Relaxed structures: CaRhSiN

One point defect at a time was put into CaRhSiN: Si vacancy; N-on-Si antisite. The perfect cell has 32 atoms. Its lattice was held, and the atoms relaxed.

A neutral Si vacancy in CaRhSiN (P4/nmm), 32-atom cell, relaxed in r2SCAN:
{"group": "I4mm", "cell": {"a": 7.777, "c": 16.542}, "sites": [["Ca", "2a", 0, 0, 0.1816], ["Ca", "2a", 0, 0, 0.6846], ["Ca", "4b", 0, 0.5, 0.1789], ["Ca", "8c", 0.2366, 0.2366, 0.3222], ["N", "2a", 0, 0, 0.3243], ["N", "2a", 0, 0, 0.8233], ["N", "4b", 0, 0.5, 0.3201], ["N", "8c", 0.2499, 0.2499, 0.1792], ["Rh", "8d", 0, 0.2385, 0.4946], ["Rh", "8d", 0, 0.2517, 0.0013], ["Si", "2a", 0, 0, 0.9237], ["Si", "4b", 0, 0.5, 0.4215], ["Si", "8c", 0.2431, 0.2431, 0.578]]}

A neutral Si vacancy in CaRhSiN (P4/nmm), 32-atom cell, relaxed in PBEsol:
{"group": "I4mm", "cell": {"a": 7.727, "c": 16.521}, "sites": [["Ca", "2a", 0, 0, 0.1823], ["Ca", "2a", 0, 0, 0.6845], ["Ca", "4b", 0, 0.5, 0.1789], ["Ca", "8c", 0.2374, 0.2374, 0.3224], ["N", "2a", 0, 0, 0.3259], ["N", "2a", 0, 0, 0.8223], ["N", "4b", 0, 0.5, 0.3188], ["N", "8c", 0.2498, 0.2498, 0.6802], ["Rh", "8d", 0, 0.2378, 0.4937], ["Rh", "8d", 0, 0.252, 0.0013], ["Si", "2a", 0, 0, 0.9232], ["Si", "4b", 0, 0.5, 0.4208], ["Si", "8c", 0.2431, 0.2431, 0.5784]]}

A neutral N-on-Si antisite in CaRhSiN (P4/nmm), 32-atom cell, relaxed in r2SCAN:
{"group": "I4mm", "cell": {"a": 7.777, "c": 16.542}, "sites": [["Ca", "2a", 0, 0, 0.1804], ["Ca", "2a", 0, 0, 0.6796], ["Ca", "4b", 0, 0.5, 0.1777], ["Ca", "8c", 0.2429, 0.2429, 0.8217], ["N", "2a", 0, 0, 0.3411], ["N", "2a", 0, 0, 0.419], ["N", "2a", 0, 0, 0.8225], ["N", "4b", 0, 0.5, 0.319], ["N", "8c", 0.2491, 0.2491, 0.18], ["Rh", "8d", 0, 0.2394, 0.4939], ["Rh", "8d", 0, 0.2528, 0.0009], ["Si", "2a", 0, 0, 0.9253], ["Si", "4b", 0, 0.5, 0.4211], ["Si", "8c", 0.2458, 0.2458, 0.5777]]}

A neutral N-on-Si antisite in CaRhSiN (P4/nmm), 32-atom cell, relaxed in PBEsol:
{"group": "I4mm", "cell": {"a": 7.727, "c": 16.521}, "sites": [["Ca", "2a", 0, 0, 0.1806], ["Ca", "2a", 0, 0, 0.6797], ["Ca", "4b", 0, 0.5, 0.1777], ["Ca", "8c", 0.2428, 0.2428, 0.8216], ["N", "2a", 0, 0, 0.3427], ["N", "2a", 0, 0, 0.4209], ["N", "2a", 0, 0, 0.8213], ["N", "4b", 0, 0.5, 0.3177], ["N", "8c", 0.2492, 0.2492, 0.1809], ["Rh", "8d", 0, 0.2391, 0.4933], ["Rh", "8d", 0, 0.253, 0.0008], ["Si", "2a", 0, 0, 0.9245], ["Si", "4b", 0, 0.5, 0.4202], ["Si", "8c", 0.2458, 0.2458, 0.5782]]}
